Relaxed structures from a DFT study of Ir (Fm-3m); in uniaxial strain normal to (111)

They can include metastable forms, forms that only their symmetry keeps from distorting, and reference structures, such as a clean host or a free molecule. Many lattices were held, and may come from another functional.

The crystal (Ir), relaxed in r2SCAN with its uniaxial tensile strain held at 1.2% and no other strain:
{"group": "R-3m", "cell": {"a": 2.718, "c": 6.737}, "sites": [["Ir", "3a", 0, 0, 0]]}

The crystal (Ir), relaxed in r2SCAN with its uniaxial tensile strain held at 3% and no other strain:
{"group": "R-3m", "cell": {"a": 2.718, "c": 6.857}, "sites": [["Ir", "3a", 0, 0, 0]]}

The crystal (Ir), relaxed in r2SCAN with its uniaxial tensile strain held at 6% and no other strain:
{"group": "R-3m", "cell": {"a": 2.718, "c": 7.056}, "sites": [["Ir", "3a", 0, 0, 0]]}

The crystal (Ir), relaxed in r2SCAN with its uniaxial tensile strain held at 9% and no other strain:
{"group": "R-3m", "cell": {"a": 2.718, "c": 7.256}, "sites": [["Ir", "3a", 0, 0, 0]]}

The crystal (Ir), relaxed in r2SCAN with its uniaxial tensile strain held at 12% and no other strain:
{"group": "R-3m", "cell": {"a": 2.718, "c": 7.456}, "sites": [["Ir", "3a", 0, 0, 0]]}

The crystal (Ir), relaxed in r2SCAN with its uniaxial tensile strain held at 15% and no other strain:
{"group": "R-3m", "cell": {"a": 2.718, "c": 7.656}, "sites": [["Ir", "3a", 0, 0, 0]]}

The crystal (Ir), relaxed in r2SCAN with its uniaxial tensile strain held at 18% and no other strain:
{"group": "R-3m", "cell": {"a": 2.718, "c": 7.855}, "sites": [["Ir", "3a", 0, 0, 0]]}

The crystal (Ir), relaxed in r2SCAN with its uniaxial tensile strain held at 21% and no other strain:
{"group": "R-3m", "cell": {"a": 2.718, "c": 8.055}, "sites": [["Ir", "3a", 0, 0, 0]]}

The crystal (Ir), relaxed in r2SCAN with its uniaxial tensile strain held at 24% and no other strain:
{"group": "R-3m", "cell": {"a": 2.718, "c": 8.255}, "sites": [["Ir", "3a", 0, 0, 0]]}

The crystal (Ir), relaxed in PBEsol with its uniaxial tensile strain held at 1.2% and no other strain:
{"group": "R-3m", "cell": {"a": 2.708, "c": 6.713}, "sites": [["Ir", "3a", 0, 0, 0]]}

The crystal (Ir), relaxed in PBEsol with its uniaxial tensile strain held at 3% and no other strain:
{"group": "R-3m", "cell": {"a": 2.708, "c": 6.832}, "sites": [["Ir", "3a", 0, 0, 0]]}

The crystal (Ir), relaxed in PBEsol with its uniaxial tensile strain held at 6% and no other strain:
{"group": "R-3m", "cell": {"a": 2.708, "c": 7.031}, "sites": [["Ir", "3a", 0, 0, 0]]}

The crystal (Ir), relaxed in PBEsol with its uniaxial tensile strain held at 9% and no other strain:
{"group": "R-3m", "cell": {"a": 2.708, "c": 7.23}, "sites": [["Ir", "3a", 0, 0, 0]]}

The crystal (Ir), relaxed in PBEsol with its uniaxial tensile strain held at 12% and no other strain:
{"group": "R-3m", "cell": {"a": 2.708, "c": 7.429}, "sites": [["Ir", "3a", 0, 0, 0]]}

The crystal (Ir), relaxed in PBEsol with its uniaxial tensile strain held at 15% and no other strain:
{"group": "R-3m", "cell": {"a": 2.708, "c": 7.628}, "sites": [["Ir", "3a", 0, 0, 0]]}

The crystal (Ir), relaxed in PBEsol with its uniaxial tensile strain held at 18% and no other strain:
{"group": "R-3m", "cell": {"a": 2.708, "c": 7.827}, "sites": [["Ir", "3a", 0, 0, 0]]}

The crystal (Ir), relaxed in PBEsol with its uniaxial tensile strain held at 21% and no other strain:
{"group": "R-3m", "cell": {"a": 2.708, "c": 8.026}, "sites": [["Ir", "3a", 0, 0, 0]]}

The crystal (Ir), relaxed in PBEsol with its uniaxial tensile strain held at 24% and no other strain:
{"group": "R-3m", "cell": {"a": 2.708, "c": 8.225}, "sites": [["Ir", "3a", 0, 0, 0]]}

The crystal (Ir), relaxed in RPBE with its uniaxial tensile strain held at 1.2% and no other strain:
{"group": "R-3m", "cell": {"a": 2.747, "c": 6.81}, "sites": [["Ir", "3a", 0, 0, 0]]}

The crystal (Ir), relaxed in RPBE with its uniaxial tensile strain held at 3% and no other strain:
{"group": "R-3m", "cell": {"a": 2.747, "c": 6.932}, "sites": [["Ir", "3a", 0, 0, 0]]}

The crystal (Ir), relaxed in RPBE with its uniaxial tensile strain held at 6% and no other strain:
{"group": "R-3m", "cell": {"a": 2.747, "c": 7.134}, "sites": [["Ir", "3a", 0, 0, 0]]}

The crystal (Ir), relaxed in RPBE with its uniaxial tensile strain held at 9% and no other strain:
{"group": "R-3m", "cell": {"a": 2.747, "c": 7.335}, "sites": [["Ir", "3a", 0, 0, 0]]}

The crystal (Ir), relaxed in RPBE with its uniaxial tensile strain held at 12% and no other strain:
{"group": "R-3m", "cell": {"a": 2.747, "c": 7.537}, "sites": [["Ir", "3a", 0, 0, 0]]}

The crystal (Ir), relaxed in RPBE with its uniaxial tensile strain held at 15% and no other strain:
{"group": "R-3m", "cell": {"a": 2.747, "c": 7.739}, "sites": [["Ir", "3a", 0, 0, 0]]}

The crystal (Ir), relaxed in RPBE with its uniaxial tensile strain held at 18% and no other strain:
{"group": "R-3m", "cell": {"a": 2.747, "c": 7.941}, "sites": [["Ir", "3a", 0, 0, 0]]}

The crystal (Ir), relaxed in RPBE with its uniaxial tensile strain held at 21% and no other strain:
{"group": "R-3m", "cell": {"a": 2.747, "c": 8.143}, "sites": [["Ir", "3a", 0, 0, 0]]}

The crystal (Ir), relaxed in RPBE with its uniaxial tensile strain held at 24% and no other strain:
{"group": "R-3m", "cell": {"a": 2.747, "c": 8.345}, "sites": [["Ir", "3a", 0, 0, 0]]}
